Relaxed surfaces of GdNaZn6V16O48 (C2)

Miller indices refer to the conventional cell with roughly a = 13.5 Å, b = 14.0 Å, c = 9.3 Å, beta = 110.7°. A slab's termination, or an adsorbate's site, needn't be the most stable one. Unless it was free, the lattice is the bulk crystal's, which may come from another functional.

A (20-1) slab (2 Gd, 2 Na, 96 O, 32 V and 12 Zn atoms, net moment 14 μB), relaxed in r2SCAN with the first 60 atoms held:
144
Lattice="11.6296 0 0 3.162 11.1915 0 0 0 27.2519" pbc="T T F"
O 7.904 5.968 11.339
O 5.84 8.811 11.344
O 3.346 4.728 11.64
O 12.693 7.67 11.709
V 11.031 1.74 11.762
O 5.564 1.771 11.765
V 8.941 4.519 11.802
V 4.647 10.139 11.836
O 10.741 10.312 11.83
V 6.746 7.324 11.885
Zn 7.695 1.231 12.028
Gd 5.534 4.087 12.028
Na 3.29 7.053 12.028
Zn 12.863 9.77 12.028
O 9.757 0.769 12.226
V 2.09 3.8 12.171
V 11.581 6.586 12.22
V 4.192 0.925 12.254
O 7.754 3.429 12.291
O 3.301 9.363 12.348
V 9.459 9.35 12.294
O 5.512 6.366 12.416
O 3.079 2.318 12.717
O 12.535 5.077 12.712
O 10.305 7.8 12.855
O 8.214 10.602 12.854
O 11.746 2.28 13.168
O 9.664 5.041 13.204
O 5.393 10.753 13.212
O 7.488 7.857 13.293
O 7.357 1.128 13.969
O 12.585 9.58 13.959
O 5.065 3.804 14.201
O 2.949 6.626 14.183
O 4.371 1.14 14.338
O 2.297 3.937 14.296
O 11.825 6.703 14.294
O 9.574 9.433 14.367
O 7.241 5.246 14.817
V 10.547 7.925 14.844
O 4.968 8.315 14.816
V 3.191 2.441 14.915
V 12.731 5.203 14.895
V 8.418 10.799 14.9
O 9.293 2.587 15.011
O 14.514 11.058 14.997
Zn 11.398 2.037 15.163
Zn 9.343 4.753 15.163
Zn 6.947 7.919 15.163
Zn 4.967 10.537 15.163
O 1.869 1.491 15.328
O 11.441 4.212 15.314
V 7.989 1.615 15.43
V 3.776 7.287 15.426
V 13.241 10.044 15.41
V 5.963 4.457 15.481
O 9.44 6.91 15.508
O 7.105 9.932 15.509
O 4.777 5.804 15.958
O 2.542 8.555 15.987
O 4.14 5.468 7.744
O 7.222 5.442 7.815
O 4.817 8.034 7.835
O 6.091 2.56 7.939
O 13.723 8.368 7.939
O 14.314 10.859 7.937
O 8.979 2.515 8
O 11.566 11.143 7.998
V 4.857 3.995 8.38
O 11.266 3.979 8.385
V 3.028 6.943 8.392
O 1.914 0.864 8.46
V 7.132 1.227 8.539
V 12.601 9.794 8.545
O 13.164 5.932 8.621
O 9.192 7.07 8.643
O 6.93 9.513 8.575
O 3.417 3.191 8.708
O 11.234 8.667 8.7
O 9.001 11.185 8.683
Zn 3.804 0.28 8.906
Zn 1.569 3.986 8.953
Zn 11.302 6.703 8.979
Zn 9.211 9.13 8.96
V 0.509 0.26 9.135
V 10.006 3.135 9.111
V 7.926 5.998 9.129
V 5.628 8.589 9.149
O 10.953 1.638 9.68
O 8.827 4.501 9.736
O 5.518 4.417 9.836
O 6.58 7.145 9.778
O 4.436 9.876 9.771
O 3.554 7.172 9.888
O 7.568 1.547 10.08
O 13.02 10.067 10.102
O 3.509 0.36 10.849
O 1.345 3.262 10.782
O 10.855 6.05 10.807
O 8.739 8.825 10.887
O 0.674 0.496 11.184
O 10.163 3.264 11.182
O 8.85 0.102 15.992
O 6.784 2.898 16.04
O 6.049 0.173 16.202
O 11.336 8.535 16.222
O 3.792 2.921 16.39
O 1.766 5.661 16.355
O 6.972 7.546 17.025
O 11.252 1.923 17.125
O 9.211 4.469 17.062
O 4.688 10.399 17.076
O 6.093 4.617 17.44
O 3.963 7.395 17.47
O 13.411 10.151 17.481
O 7.917 1.574 17.583
V 4.875 5.897 18.009
V 8.94 0.107 18.124
V 6.892 3.02 18.097
V 2.678 8.663 18.066
Zn 1.525 5.066 18.194
Zn 3.518 2.532 18.299
Gd 10.74 7.874 18.304
O 11.283 5.641 18.394
Na 8.756 11.085 18.501
O 3.281 0.569 18.55
O 1.594 3.129 18.554
V 9.693 4.802 18.598
O 3.616 5 18.64
V 7.167 7.883 18.632
V 5.124 10.7 18.628
V 11.71 2.186 18.679
O 13.075 7.725 18.706
O 5.498 2.383 18.791
O 8.66 8.686 18.795
O 11.021 10.169 18.764
O 8.873 6.209 19.076
O 6.137 9.18 19.08
O 7.884 3.678 19.229
O 5.896 6.521 19.232
O 9.778 0.787 19.317
O 3.557 9.317 19.286
O 0.824 0.702 19.351
O 10.623 3.348 19.392

A (100) slab (2 Gd, 2 Na, 96 O, 32 V and 12 Zn atoms, net moment 14 μB), relaxed in r2SCAN with the first 56 atoms held:
144
Lattice="9.3073 0 0 0 14.0339 0 0 0 27.1993" pbc="T T F"
O 8.047 8.961 11.207
O 7.997 12.291 11.25
O 3.298 10.561 11.271
O 3.307 13.973 11.261
O 1.232 5.269 12.123
O 5.792 10.557 12.134
O 5.803 13.988 12.13
O 1.234 1.696 12.235
O 1.199 8.828 12.213
O 1.171 12.286 12.236
O 5.794 3.512 12.425
O 5.793 7.039 12.448
V 8.916 5.247 12.548
V 8.901 1.735 12.601
V 4.174 3.484 12.631
V 4.111 7.061 12.648
V 8.903 8.808 12.649
V 4.218 10.549 12.676
V 8.869 12.285 12.672
V 4.232 14.013 12.662
O 8.626 7.027 13.023
O 8.681 3.514 13.066
O 3.888 5.271 13.09
O 3.958 1.729 13.193
O 3.949 8.807 13.244
O 8.668 10.536 13.246
O 3.955 12.28 13.247
O 8.684 14.032 13.262
O 2.572 7.015 13.937
O 7.308 1.79 13.955
O 2.588 3.519 13.953
O 7.301 5.263 13.952
O 7.298 8.745 14.006
O 2.576 10.531 14.134
O 7.369 12.288 14.109
O 2.63 0.01 14.176
V 7.039 3.532 14.523
V 2.388 5.268 14.527
V 7.025 6.996 14.537
V 7.146 0.044 14.551
V 2.353 1.791 14.55
V 2.355 8.752 14.598
V 7.082 10.501 14.568
V 2.34 12.264 14.651
O 5.463 0.022 14.751
O 5.463 10.529 14.774
O 0.75 1.811 14.986
O 0.778 5.269 14.963
O 0.715 8.713 14.965
O 5.465 3.54 15.065
O 5.454 6.971 15.069
O 0.717 12.286 15.076
O 7.958 3.544 15.928
O 3.259 5.274 15.95
O 7.949 6.956 15.939
O 3.21 1.944 15.992
O 0.502 1.668 7.639
O 0.517 8.82 7.637
O 4.984 10.547 7.592
O 4.955 13.987 7.586
O 0.616 5.275 7.673
O 0.454 12.253 7.675
O 4.957 3.532 7.758
O 5.007 7.072 7.774
V 0.279 3.474 8.206
V 0.309 7.037 8.226
V 4.759 1.686 8.294
V 4.762 8.847 8.288
V 0.217 10.528 8.314
V 4.779 12.284 8.269
V 0.214 14.004 8.306
V 4.734 5.254 8.359
O 8.019 3.524 8.484
O 7.991 7.004 8.499
O 3.219 1.677 8.83
O 3.226 8.854 8.818
O 7.959 10.509 8.801
O 7.956 14.01 8.779
O 3.183 5.296 8.886
O 3.264 12.266 8.867
O 5.699 1.525 9.627
O 5.797 12.295 9.608
O 1.048 3.384 9.716
O 5.646 5.281 9.738
O 1.024 7.138 9.713
O 5.722 8.968 9.673
O 1.117 10.538 9.728
O 1.11 13.982 9.723
Na 6.858 3.38 10.419
Zn 6.848 10.682 10.447
Zn 6.852 13.988 10.434
Zn 2.179 1.614 10.507
Zn 2.16 4.896 10.476
Gd 6.859 7.1 10.453
Zn 2.175 8.833 10.495
Zn 2.188 12.26 10.533
O 3.422 3.398 11.127
O 8.121 5.266 11.102
O 3.457 7.203 11.149
O 8.107 1.543 11.185
O 3.15 8.56 16.014
O 7.799 0.186 16.05
O 7.835 10.415 16.072
O 3.135 12.283 16.097
Gd 4.398 0.083 16.747
Zn 9.081 1.816 16.704
Zn 9.069 5.243 16.666
Zn 9.077 8.631 16.692
Zn 9.097 11.913 16.724
Zn 4.408 3.665 16.753
Zn 4.404 6.971 16.765
Na 4.399 10.397 16.78
O 0.925 0.121 17.486
O 5.535 1.951 17.527
O 0.832 3.521 17.471
O 0.839 6.965 17.476
O 0.901 10.401 17.483
O 5.611 12.298 17.461
O 5.46 5.278 17.591
O 5.558 8.542 17.572
O 7.992 5.249 18.332
O 8.073 12.313 18.313
O 8.03 1.837 18.382
O 3.297 3.492 18.399
O 3.3 6.993 18.42
O 8.037 8.694 18.369
O 3.237 10.541 18.715
O 3.265 14.021 18.701
V 6.522 12.271 18.84
V 6.494 1.83 18.911
V 1.732 3.511 18.885
V 6.477 5.267 18.93
V 1.735 6.987 18.893
V 6.497 8.703 18.905
V 1.64 0.021 18.973
V 1.67 10.491 18.994
O 6.249 0.055 19.425
O 6.299 10.549 19.441
O 1.495 5.236 19.525
O 1.333 12.292 19.526
O 1.432 1.803 19.563
O 6.273 3.53 19.607
O 6.301 6.97 19.613
O 1.447 8.685 19.56

A (111) slab (2 Gd, 2 Na, 96 O, 32 V and 12 Zn atoms, net moment 14 μB), relaxed in r2SCAN with the first 63 atoms held:
144
Lattice="9.7097 0 0 -1.9189 14.9291 0 0 0 28.4846" pbc="T T F"
O 6.136 3.678 11.898
O 1.04 7.187 11.939
V -0.26 8.887 11.943
Zn 7.718 11.739 11.943
O 6.123 6.59 11.984
O 6.07 0.946 12.245
O 1.034 1.504 12.169
V 5.474 14.194 12.227
O 0.991 4.456 12.275
O -0.794 13.297 12.522
O -0.959 10.243 12.641
V 4.372 0.376 12.704
Zn 2.31 3.097 12.783
O 8.543 7.507 12.808
O 3.809 13.57 12.79
V 0.234 5.806 12.869
O 3.503 10.865 12.933
O 3.387 7.987 13.006
O 3.651 1.756 13.278
O 3.756 4.664 13.319
O 8.268 5.206 13.371
V 6.945 6.839 13.433
O 7.937 2.558 13.504
Zn 4.848 9.504 13.536
V 2.833 12.233 13.594
O 1.6 13.936 13.606
O 6.189 14.299 13.71
O 1.141 11.638 14.018
Na 9.557 1.178 14.15
O 6.245 8.184 14.111
O 6.166 11.159 14.09
V -0.086 13.3 14.054
V 7.416 3.866 14.331
O 0.983 8.947 14.32
O 6.14 5.488 14.394
O 0.931 6.056 14.376
O 1.313 2.919 14.658
V 4.456 4.848 14.823
O 5.373 0.581 14.904
O 5.757 3.231 14.905
Zn 2.387 7.587 14.902
O -1.009 11.923 14.913
O -0.647 14.576 14.903
V 0.297 10.31 14.994
O 3.433 12.309 15.166
O 3.856 9.111 15.427
O 8.318 9.664 15.4
O 3.768 6.209 15.496
V 7.066 11.233 15.462
Gd 4.95 14.014 15.642
O 8.22 6.96 15.665
V 4.804 1.906 15.793
O 3.62 3.527 15.818
O 8.27 3.983 15.782
O 8.276 0.86 16.104
O 3.118 1.246 16.181
V 1.884 2.935 16.191
Zn -0.052 5.687 16.256
O 6.528 12.582 16.334
V 7.542 8.3 16.421
O 6.229 9.927 16.474
O 0.987 10.487 16.502
O 1.114 13.426 16.532
O 4.016 12.304 7.172
O 8.12 12.028 7.438
O 8.68 3.974 8.132
O 3.471 2.259 8.484
V 4.311 12.764 8.651
V 7.33 12.019 8.8
O 6.033 13.24 8.791
O 1.555 4.606 8.921
O 6.347 10.544 8.997
O 3.336 14.098 9.042
O 1.384 10.684 9.073
O 5.59 8.109 9.332
Zn 4.547 0.878 9.355
V 2.46 3.217 9.422
V -0.248 4.103 9.486
O 0.925 2.396 9.635
O 6.079 2.042 9.847
O 3.968 11.281 9.773
V 5.186 9.627 9.986
O -1.248 12.072 10.144
O -0.943 14.795 10.119
O 8.847 5.535 10.239
Gd 7.353 7.157 10.217
O -0.96 8.781 10.435
O 3.392 9.042 10.403
V 2.233 10.763 10.388
O 8.56 2.862 10.655
Zn 0.234 13.339 10.723
V 0.192 1.152 10.81
O 3.25 3.462 10.91
O 3.495 6.381 10.919
O 3.728 0.21 11.164
O 8.227 0.537 11.223
V 6.895 2.312 11.236
O 1.71 12.199 11.198
V 2.742 7.752 11.49
O 1.361 9.492 11.539
O 5.821 9.61 11.521
Zn 4.588 4.858 11.552
O 6.076 12.773 11.625
O 1.33 4.357 16.83
O 1.358 7.391 16.793
V 4.563 9.275 16.918
Zn 2.494 11.997 16.903
O 5.91 7.674 17.008
O 0.989 1.656 17.17
V 0.393 14.803 17.169
O 5.501 1.699 17.28
O 6.016 4.962 17.4
V 9.067 1.021 17.544
O 3.787 10.591 17.564
O 3.844 13.377 17.628
Zn 7.588 3.952 17.659
O -1.308 14.303 17.753
O 8.374 8.517 17.854
O 3.746 7.973 18.045
V 5.185 6.246 18.128
O 8.953 5.304 18.207
Zn -0.18 10.142 18.152
O 8.368 2.324 18.32
V 1.983 7.791 18.296
O -1.37 11.553 18.341
O 6.174 14.604 18.464
O 3.125 0.117 18.569
O 3.695 5.385 18.605
O 1.344 9.238 18.835
V 7.568 12.977 18.888
V 4.798 13.701 19.016
Zn 4.738 1.089 19.135
O 5.943 6.561 19.504
O 1.348 6.658 19.469
O 5.809 12.401 19.517
V 0.362 5.171 19.553
O 4.197 2.769 19.705
O 1.491 3.853 19.716
V 3.289 4.181 19.887
Na 8 7.201 19.9
O 3.88 14.655 20.038
O -1.474 13.339 20.259
O -0.551 5.357 20.855
O 3.588 4.828 21.3

A (001) slab (2 Gd, 2 Na, 96 O, 32 V and 12 Zn atoms, net moment 14 μB), relaxed in r2SCAN with the first 76 atoms held:
144
Lattice="9.7097 0 0 -0.4321 9.7001 0 0 0 32.707" pbc="T T F"
Zn 7.221 2.253 12.022
Gd 4.633 4.729 12.022
Na 1.945 7.299 12.022
Zn 9.192 9.655 12.022
O 3.055 3.161 12.289
O 0.521 5.615 12.297
O 5.798 0.941 12.405
O 7.851 8.275 12.396
O 8.596 1.357 13.368
O 6.15 3.617 13.399
O 3.394 6.082 13.429
O 0.758 8.714 13.446
V 5.047 0.166 13.672
O 3.354 0.917 13.715
V -0.041 5.068 13.729
O 7.983 5.846 13.725
V 7.13 7.485 13.664
O 5.432 8.216 13.708
V 2.517 2.568 13.782
O 0.882 3.449 13.828
O 5.774 6.022 14.602
O 1.265 1.326 14.743
V 9.286 2.088 14.699
O 8.442 3.736 14.722
V 6.75 4.466 14.723
V 4.109 6.857 14.698
O 3.249 8.464 14.668
V 1.609 9.323 14.703
O 3.417 3.304 14.942
O 5.727 0.86 15.042
O 0.667 5.955 14.978
O 7.769 8.212 15.037
O 8.6 1.369 16.038
O 6.08 3.736 16.055
O 3.441 6.127 16.054
O 0.93 8.67 16.096
Zn 4.735 2.278 16.353
Zn 1.865 5.022 16.353
Zn 9.203 7.291 16.353
Zn 6.764 9.624 16.353
O 7.889 5.794 16.61
O 3.338 0.87 16.651
O 0.832 3.399 16.653
O 5.383 8.157 16.669
O 6.196 1.35 17.665
O 0.881 6.178 17.729
O 8.22 8.683 17.67
O 3.651 3.549 17.764
V 2.638 0.167 17.984
V 0.133 2.699 18.009
O 8.198 3.487 18.039
V 7.267 5.087 18.004
O 5.531 5.786 17.964
V 4.695 7.439 18.008
O 3.011 8.209 17.985
O 1.04 1.074 18.105
V 4.347 4.481 18.925
O 3.394 6.074 18.879
O 8.543 1.318 18.999
V 6.859 2.06 19.035
O 6.033 3.718 18.992
V 1.735 6.925 18.978
O 0.883 8.574 18.982
V 8.917 9.353 19.043
O 3.46 0.805 19.308
O 0.875 3.448 19.278
O 7.838 5.964 19.261
O 5.395 8.162 19.339
O 6.118 1.275 20.302
O 8.16 8.598 20.311
O 3.778 3.917 20.418
O 1.213 6.339 20.41
Gd 2.282 2.27 20.685
Na 9.304 4.841 20.685
Zn 6.841 7.197 20.685
Zn 4.438 9.495 20.685
O 7.902 0.817 7.956
O 5.49 3.041 7.964
O 3.11 5.553 7.96
O 0.408 8.315 7.982
Zn 6.81 4.24 8.635
Zn 9.173 2.039 8.658
O 1.232 1.638 9.035
O 8.619 3.85 8.988
O 6.062 5.901 9.105
O 5.651 0.805 9.318
V -0.034 7.654 9.35
O 7.83 8.216 9.281
V 7.356 0.098 9.373
V 4.892 2.492 9.428
V 2.525 5.214 9.386
O 0.889 6.041 9.449
O 3.08 8.396 9.352
O 3.408 3.484 9.593
O 5.717 8.431 10.185
O 3.592 1.261 10.291
O 8.398 6.177 10.329
V 6.687 6.911 10.265
V 3.977 9.228 10.35
V 2.006 2.135 10.429
O 1.199 3.854 10.363
V 9.317 4.642 10.501
O 8.135 0.98 10.596
O 5.908 3.231 10.6
O 3.427 5.948 10.606
O 0.455 8.605 10.631
O 8.504 3.761 11.641
O 1.187 1.444 11.692
O 6.186 6.339 11.769
O 3.579 8.792 11.903
O 0.645 0.765 20.954
O 7.918 3.154 21.006
O 3.05 8.166 20.993
O 5.595 5.758 21.185
O 5.793 8.504 22.043
O 3.68 1.05 22.052
O 8.197 6.299 22.128
O 1.006 3.671 22.181
V 0.122 0.17 22.446
O 8.109 0.89 22.391
V 7.308 2.55 22.39
O 5.649 3.259 22.406
V 4.84 4.936 22.405
V 2.382 7.521 22.402
O 3.189 5.785 22.451
O 0.641 8.327 22.499
O 3.459 3.554 23.116
V 1.927 4.553 23.276
O 1.038 6.172 23.326
V 9.108 6.968 23.317
V 4.344 1.909 23.366
O 8.224 8.623 23.417
V 6.451 9.294 23.353
O 0.78 1.128 23.628
O 6.046 1.162 23.553
O 3.132 8.21 23.605
O 8.091 3.264 23.701
O 5.455 5.474 23.857
Zn 0.13 2.829 24.148
O 3.653 1.49 24.722
Zn 6.61 6.643 24.683
O 6.062 8.439 24.746
O 1.453 4.03 24.798
O 8.468 6.425 24.788
